Relaxed crystal structures

YMn4C4 (I4/m), relaxed in r2SCAN:
{"group": "I4/m", "cell": {"a": 7.783, "c": 3.21}, "sites": [["Y", "2a", 0, 0, 0], ["Mn", "8h", 0.1821, 0.3643, 0], ["C", "8h", 0.4022, 0.251, 0]]}

CaMn4C4 (I4/m), relaxed in r2SCAN:
{"group": "I4/m", "cell": {"a": 7.597, "c": 3.323}, "sites": [["Ca", "2a", 0, 0, 0], ["Mn", "8h", 0.1773, 0.3644, 0], ["C", "8h", 0.3954, 0.2391, 0]]}

ThMn4C4 (I4/m), relaxed in r2SCAN:
{"group": "I4/m", "cell": {"a": 8.05, "c": 3.185}, "sites": [["Th", "2a", 0, 0, 0], ["Mn", "8h", 0.1686, 0.3712, 0], ["C", "8h", 0.3965, 0.2582, 0]]}

LuMn4C4 (I4/m), relaxed in r2SCAN:
{"group": "I4/m", "cell": {"a": 7.763, "c": 3.149}, "sites": [["Lu", "2a", 0, 0, 0], ["Mn", "8h", 0.1825, 0.3648, 0], ["C", "8h", 0.4034, 0.2556, 0]]}

Y2Mn4C5 (C2/m), relaxed in r2SCAN:
{"group": "C2/m", "cell": {"a": 10.854, "b": 3.331, "c": 7.555, "beta": 109.97}, "sites": [["Y", "4i", 0.8264, 0, 0.3665], ["Mn", "4i", 0.1509, 0, 0.0305], ["Mn", "4i", 0.5308, 0, 0.2722], ["C", "4i", 0.6517, 0, 0.8903], ["C", "4i", 0.1332, 0, 0.2813], ["C", "2d", 0, 0.5, 0.5]]}

Ta12Mn12C5 (Imm2), relaxed in r2SCAN:
{"group": "Imm2", "cell": {"a": 8.265, "b": 8.271, "c": 11.657}, "sites": [["Ta", "2a", 0, 0, 0], ["Ta", "2a", 0, 0, 0.3762], ["Ta", "2b", 0, 0.5, 0.1322], ["Ta", "2b", 0, 0.5, 0.7512], ["Ta", "8e", 0.1862, 0.3105, 0.9303], ["Ta", "8e", 0.1878, 0.1866, 0.1816], ["Mn", "4c", 0.1683, 0, 0.5951], ["Mn", "4c", 0.2397, 0, 0.8106], ["Mn", "4c", 0.3406, 0, 0.0057], ["Mn", "4d", 0, 0.1584, 0.7568], ["Mn", "4d", 0, 0.2616, 0.5631], ["Mn", "4d", 0, 0.3339, 0.3484], ["C", "2a", 0, 0, 0.185], ["C", "4c", 0.2551, 0, 0.3107], ["C", "4d", 0, 0.26, 0.0543]]}

Ta12Mn12C5 (F-43m), no spin, relaxed in r2SCAN:
{"group": "F-43m", "cell": {"a": 11.369}, "sites": [["Ta", "24f", 0.1932, 0, 0], ["Ta", "24g", 0.0503, 0.25, 0.25], ["Mn", "16e", 0.425, 0.425, 0.425], ["Mn", "16e", 0.6237, 0.6237, 0.6237], ["Mn", "16e", 0.8223, 0.8223, 0.8223], ["C", "4a", 0, 0, 0], ["C", "16e", 0.1304, 0.1304, 0.1304]]}

LaMn4C4 (Cm), relaxed in r2SCAN:
{"group": "Cm", "cell": {"a": 11.114, "b": 3.368, "c": 7.665, "beta": 133.27}, "sites": [["La", "2a", 0, 0, 0], ["Mn", "2a", 0.1881, 0, 0.8234], ["Mn", "2a", 0.3763, 0, 0.5331], ["Mn", "2a", 0.635, 0, 0.4625], ["Mn", "2a", 0.8107, 0, 0.1785], ["C", "2a", 0.2528, 0, 0.6466], ["C", "2a", 0.395, 0, 0.1725], ["C", "2a", 0.6059, 0, 0.8445], ["C", "2a", 0.7462, 0, 0.3501]]}

ReMnC (P63mc), relaxed in r2SCAN:
{"group": "P6_3mc", "cell": {"a": 2.768, "c": 9.394}, "sites": [["Mn", "2b", "1/3", "2/3", 0.625], ["Re", "2b", "1/3", "2/3", 0.9061], ["C", "2b", "1/3", "2/3", 0.2566]]}
